Relaxed point defects in HoSnIr (P-62m)

Each is one defect in a periodic cell, named by the atoms that it adds and removes. Nearby atoms may have rearranged, and its site needn't be the most stable one. Unless it was free, the lattice is the bulk crystal's, which may come from another functional.

One Ho vacancy (Ho17Ir18Sn18), relaxed in r2SCAN:
53
Lattice="3.73 -6.4605 7.747 -7.4599 0 7.747 -3.73 -6.4605 -7.747" pbc="T T T"
Ir -3.647 -6.46 -6.022
Ho -6.691 -6.46 -2.003
Ho -2.261 -9.017 -1.917
Ir -3.731 -6.46 -1.94
Ho -2.261 -3.903 -1.917
Sn -1.023 -11.125 0.029
Sn -1.023 -1.796 0.029
Sn -4.756 -8.053 0.119
Sn -8.907 -6.46 0.147
Sn -1.826 -6.46 0.052
Sn -4.756 -4.867 0.119
Ho -6.006 -10.365 1.923
Ho 0.766 -6.46 1.927
Ho -6.006 -2.556 1.923
Ho -2.238 -9.064 1.992
Ho -2.238 -3.857 1.992
Ir -3.659 -6.46 2.14
Sn -9.159 -6.46 3.724
Sn -0.919 -11.292 3.78
Ir -3.724 -10.8 3.838
Sn -4.863 -8.2 3.798
Sn -4.863 -4.721 3.798
Ir -3.724 -2.121 3.838
Sn -0.919 -1.629 3.78
Ir -7.557 -8.72 3.94
Ir 0.057 -8.657 3.877
Sn -1.636 -6.46 3.902
Ir 0.057 -4.264 3.877
Ir -7.557 -4.201 3.94
Ir -3.758 -6.46 5.575
Ho -2.214 -9.12 5.727
Ho -2.214 -3.801 5.727
Ho -6.816 -6.46 5.769
Ho -5.935 -10.321 5.863
Ho 0.739 -6.46 5.9
Ho -5.935 -2.6 5.863
Ir -3.715 -10.627 7.679
Sn -4.686 -8.07 7.653
Sn -1.851 -6.46 7.655
Sn -4.686 -4.851 7.653
Ir -3.715 -2.294 7.679
Ir -7.435 -8.57 7.754
Ir -0.066 -8.639 7.75
Ir -7.435 -4.351 7.754
Ir -0.066 -4.282 7.75
Ho -5.895 -10.246 9.637
Ho 0.655 -6.46 9.636
Ho -5.895 -2.675 9.637
Ir -3.736 -6.46 9.684
Sn -4.675 -8.079 11.721
Sn -1.832 -6.46 11.689
Sn -4.675 -4.842 11.721
Ir -3.684 -6.46 13.81
